Relaxed structures: P-3m1 La2O3(0001) on P63/mmc BN(0001)

3 cells of La2O3(0001) on 7 of BN(0001), with [01-10] along [5-4-10]; the film is strained by −2.6% and −2.6% in the plane and +3.3% along its normal. The learned potential PET-MAD placed the film on the substrate, for up to three pairs of terminations. DFT then relaxed up to 6 Å on each side of the interface, with the rest of the substrate held and the rest of the film rigid, and the same atoms of each slab alone.

The strained slab of P-3m1 La2O3(0001) alone (18 La and 27 O atoms), relaxed in r2SCAN+rVV10:
45
Lattice="-1.2511 6.5011 0 -5.0046 -4.3341 0 0 0 30.24" pbc="T T F"
O -4.551 0.729 6.595
O -0.797 1.451 6.595
O -3.3 4.34 6.595
La -4.134 -1.438 7.273
La -2.883 2.173 7.273
La -1.632 5.785 7.273
O -2.465 0.006 8.831
O -4.967 2.895 8.831
O -1.214 3.618 8.831
La -4.551 0.728 10.375
La -0.798 1.45 10.375
La -3.3 4.34 10.375
O -4.134 -1.439 11.08
O -2.883 2.173 11.08
O -1.632 5.784 11.08
O -4.551 0.728 12.869
O -0.798 1.45 12.869
O -3.3 4.34 12.869
La -4.134 -1.439 13.57
La -2.883 2.172 13.57
La -1.632 5.784 13.57
O -2.464 0.006 15.119
O -4.967 2.895 15.119
O -1.213 3.617 15.119
La -4.55 0.728 16.668
La -0.797 1.45 16.668
La -3.299 4.34 16.668
O -4.133 -1.44 17.368
O -2.882 2.172 17.368
O -1.631 5.784 17.368
O -4.55 0.729 19.136
O -0.796 1.452 19.136
O -3.299 4.341 19.136
La -4.136 -1.44 19.85
La -2.885 2.172 19.85
La -1.634 5.783 19.85
O -2.461 0.013 21.394
O -4.964 2.903 21.394
O -1.21 3.625 21.394
La -4.552 0.727 22.967
La -0.798 1.45 22.967
La -3.301 4.339 22.967
O -4.134 -1.439 23.661
O -2.883 2.173 23.661
O -1.632 5.784 23.661
